Relaxed structures: CsH2SI

In CsH2SI, one I atom in 6 was replaced by Se or Te. All runs used one cell of 30 atoms, in which the atoms and the lattice relaxed.

CsH2SI (P21/m), relaxed in r2SCAN (VASP):
{"group": "P2_1/m", "cell": {"a": 5.586, "b": 10.644, "c": 5.885, "beta": 90.05}, "sites": [["Cs", "2a", 0, 0, 0], ["H", "2e", 0.1765, 0.75, 0.6097], ["H", "2e", 0.1776, 0.25, 0.3911], ["I", "2e", 0.4999, 0.75, 0.9676], ["S", "2e", 0.0004, 0.25, 0.5482]]}

CsH2SI (P21/m), relaxed in PBEsol (VASP):
{"group": "P2_1/m", "cell": {"a": 5.457, "b": 10.52, "c": 5.695, "beta": 90.07}, "sites": [["Cs", "2a", 0, 0, 0], ["H", "2e", 0.1834, 0.75, 0.6113], ["H", "2e", 0.1837, 0.25, 0.3892], ["I", "2e", 0.5, 0.25, 0.0441], ["S", "2e", 0.0002, 0.25, 0.5552]]}

Se substituting for I in CsH2SI (P21/m), 1 in 6, spin-polarized, relaxed in r2SCAN (VASP):
30
Lattice="0 -5.5598 -5.8396 -10.628 0 0 0 11.0727 -5.8059" pbc="T T T"
H -7.971 6.505 -9.523
H -7.971 4.533 -9.368
S -2.657 5.559 -8.962
S -7.971 -0.212 -8.49
S -7.971 5.585 -8.512
H -2.657 -1.011 -8.107
H -2.657 0.967 -8.105
H -2.657 4.56 -8.043
H -2.657 6.54 -8.025
I -2.657 -2.803 -6.013
I -2.657 2.725 -5.971
Cs -5.293 5.535 -5.854
Cs -0.021 5.535 -5.854
I -2.657 8.352 -5.919
Cs -10.571 -5.495 -5.782
Cs -5.371 -5.495 -5.782
Cs -10.604 -0.082 -5.783
Cs -5.338 -0.082 -5.783
I -7.971 2.748 -5.828
I -7.971 8.281 -5.581
Se -7.971 -2.754 -5.355
H -7.971 -0.912 -3.673
H -7.971 4.444 -3.663
H -7.971 1.061 -3.645
H -7.971 6.413 -3.488
S -2.657 -0.029 -3.184
S -2.657 5.539 -3.194
S -7.971 0.07 -2.719
H -2.657 0.979 -2.279
H -2.657 -0.995 -2.231

Se substituting for I in CsH2SI (P21/m), 1 in 6, spin-polarized, relaxed in PBEsol (VASP):
30
Lattice="0 -5.4335 -5.5961 -10.5324 0 0 0 10.7748 -5.5196" pbc="T T T"
H -7.899 6.465 -9.153
H -7.899 4.453 -8.987
S -2.633 5.401 -8.568
S -7.899 -0.284 -8.071
S -7.899 5.517 -8.108
H -2.633 -1.051 -7.7
H -2.633 0.95 -7.704
H -2.633 4.393 -7.625
H -2.633 6.399 -7.617
I -2.633 -2.745 -5.739
I -2.633 2.635 -5.717
Cs -10.471 -5.367 -5.558
Cs -5.328 -5.367 -5.558
I -7.899 2.678 -5.6
Cs -5.241 5.385 -5.583
Cs -0.025 5.385 -5.583
I -2.633 8.126 -5.635
Cs -10.508 -0.101 -5.517
Cs -5.291 -0.101 -5.517
I -7.899 8.05 -5.195
Se -7.899 -2.716 -5.124
H -7.899 -1.018 -3.607
H -7.899 0.998 -3.573
H -7.899 4.232 -3.505
H -7.899 6.229 -3.336
S -2.633 -0.017 -3.051
S -2.633 5.382 -3.054
S -7.899 -0.003 -2.625
H -2.633 -0.996 -2.078
H -2.633 1.002 -2.124

Te substituting for I in CsH2SI (P21/m), 1 in 6, spin-polarized, relaxed in r2SCAN (VASP):
30
Lattice="0 -5.621 -5.8104 -10.699 0 0 0 11.2442 -5.8109" pbc="T T T"
H -8.024 6.443 -9.484
H -8.024 4.476 -9.359
S -2.675 5.622 -8.978
S -8.024 -0.03 -8.47
S -8.024 5.513 -8.486
H -2.675 -0.979 -8.05
H -2.675 1.001 -8.055
H -2.675 6.615 -8.055
H -2.675 4.634 -8.048
I -2.675 -2.813 -5.973
I -2.675 2.828 -5.953
I -2.675 8.416 -5.956
Cs -5.322 0.022 -5.794
Cs -0.028 0.022 -5.794
Cs -5.342 5.621 -5.842
Cs -0.007 5.621 -5.842
Cs -5.337 11.22 -5.803
Cs -0.012 11.22 -5.803
I -8.024 2.822 -5.703
I -8.024 8.395 -5.725
Te -8.024 -2.791 -5.427
H -8.024 -0.812 -3.613
H -8.024 4.637 -3.625
H -8.024 6.611 -3.554
H -8.024 1.154 -3.529
S -2.675 5.631 -3.169
S -2.675 -0.004 -3.15
S -8.024 0.137 -2.63
H -2.675 -1.001 -2.231
H -2.675 0.981 -2.217

Te substituting for I in CsH2SI (P21/m), 1 in 6, spin-polarized, relaxed in PBEsol (VASP):
30
Lattice="0 -5.4738 -5.5353 -10.6073 0 0 0 10.9461 -5.5324" pbc="T T T"
H -7.955 6.434 -9.068
H -7.955 4.432 -8.969
S -2.652 5.468 -8.558
S -7.955 5.469 -8.06
S -7.955 -0.1 -8.046
H -2.652 -1.002 -7.603
H -2.652 1.006 -7.607
H -2.652 4.467 -7.608
H -2.652 6.475 -7.615
I -2.652 -2.737 -5.667
I -2.652 2.746 -5.663
I -2.652 8.199 -5.668
Cs -5.279 0.01 -5.519
Cs -0.025 0.01 -5.519
I -7.955 2.748 -5.498
Cs -5.292 5.474 -5.549
Cs -0.011 5.474 -5.549
Cs -5.293 10.935 -5.537
Cs -0.01 10.935 -5.537
I -7.955 8.177 -5.349
Te -7.955 -2.721 -5.245
H -7.955 -0.894 -3.527
H -7.955 1.109 -3.46
H -7.955 4.409 -3.498
H -7.955 6.411 -3.423
S -2.652 0.003 -3.005
S -2.652 5.474 -3.016
S -7.955 0.094 -2.528
H -2.652 -1.004 -2.064
H -2.652 1.005 -2.056
